Relaxed structures: Fm-3m Pt(110) on Fdd2 TiP2S6(100)

11 cells of Pt(110) on 1 of TiP2S6(100), with [3-3-4] along [010]; the film is strained by +0.9% and −4.0% in the plane and +3.1% along its normal. The learned potential PET-MAD placed the film on the substrate, for up to three pairs of terminations. DFT then relaxed up to 6 Å on each side of the interface, with the rest of the substrate held and the rest of the film rigid, and the same atoms of each slab alone.

The strained slab of Fm-3m Pt(110) alone (Pt99), relaxed in r2SCAN+rVV10:
99
Lattice="11.07 0 0 -5.535 10.5319 0 0 0 25.6" pbc="T T F"
Pt 0.086 0.421 7.222
Pt 4.615 1.378 7.223
Pt 9.144 2.336 7.223
Pt 2.602 3.293 7.222
Pt 7.132 4.251 7.223
Pt 0.589 5.207 7.222
Pt 5.119 6.166 7.222
Pt -1.424 7.122 7.222
Pt 3.105 8.081 7.222
Pt -3.436 9.038 7.222
Pt 1.092 9.995 7.223
Pt 2.35 0.899 8.483
Pt 6.879 1.857 8.482
Pt 0.338 2.814 8.484
Pt 4.867 3.772 8.482
Pt -1.675 4.729 8.484
Pt 2.854 5.687 8.482
Pt 7.382 6.644 8.483
Pt 0.841 7.601 8.482
Pt 5.369 8.559 8.483
Pt -1.172 9.516 8.483
Pt 3.357 10.474 8.483
Pt 0.086 0.42 9.979
Pt 4.615 1.378 9.979
Pt 9.143 2.335 9.979
Pt 2.602 3.293 9.979
Pt 7.13 4.25 9.979
Pt 0.59 5.208 9.979
Pt 5.118 6.165 9.979
Pt -1.423 7.123 9.979
Pt 3.105 8.08 9.979
Pt -3.436 9.038 9.979
Pt 1.092 9.995 9.979
Pt 2.35 0.899 11.377
Pt 6.879 1.857 11.376
Pt 0.338 2.814 11.377
Pt 4.866 3.772 11.376
Pt -1.675 4.729 11.377
Pt 2.854 5.686 11.376
Pt 7.382 6.644 11.377
Pt 0.841 7.601 11.376
Pt 5.369 8.559 11.376
Pt -1.172 9.516 11.376
Pt 3.357 10.473 11.377
Pt 0.086 0.42 12.809
Pt 4.615 1.377 12.809
Pt 9.143 2.335 12.809
Pt 2.602 3.292 12.809
Pt 7.13 4.25 12.809
Pt 0.589 5.207 12.809
Pt 5.118 6.165 12.809
Pt -1.424 7.122 12.809
Pt 3.105 8.079 12.809
Pt -3.436 9.037 12.809
Pt 1.092 9.994 12.809
Pt 2.35 0.898 14.222
Pt 6.879 1.855 14.222
Pt 0.337 2.813 14.222
Pt 4.866 3.77 14.222
Pt -1.675 4.728 14.222
Pt 2.853 5.685 14.222
Pt 7.382 6.643 14.222
Pt 0.841 7.6 14.222
Pt 5.369 8.557 14.222
Pt -1.172 9.515 14.222
Pt 3.356 10.472 14.222
Pt 0.086 0.419 15.666
Pt 4.615 1.376 15.666
Pt 9.144 2.334 15.666
Pt 2.602 3.291 15.666
Pt 7.131 4.249 15.666
Pt 0.59 5.206 15.666
Pt 5.118 6.164 15.666
Pt -1.423 7.121 15.666
Pt 3.105 8.079 15.666
Pt -3.436 9.036 15.666
Pt 1.093 9.993 15.666
Pt 2.353 0.902 17.162
Pt 6.881 1.859 17.162
Pt 0.34 2.817 17.162
Pt 4.869 3.774 17.162
Pt -1.673 4.732 17.162
Pt 2.856 5.689 17.162
Pt 7.384 6.647 17.162
Pt 0.843 7.604 17.162
Pt 5.372 8.562 17.162
Pt -1.17 9.519 17.162
Pt 3.359 10.476 17.162
Pt 0.089 0.423 18.432
Pt 4.618 1.381 18.432
Pt 9.146 2.338 18.432
Pt 2.605 3.296 18.432
Pt 7.134 4.253 18.432
Pt 0.592 5.211 18.432
Pt 5.121 6.168 18.432
Pt -1.421 7.126 18.432
Pt 3.108 8.083 18.432
Pt -3.433 9.04 18.432
Pt 1.095 9.998 18.432
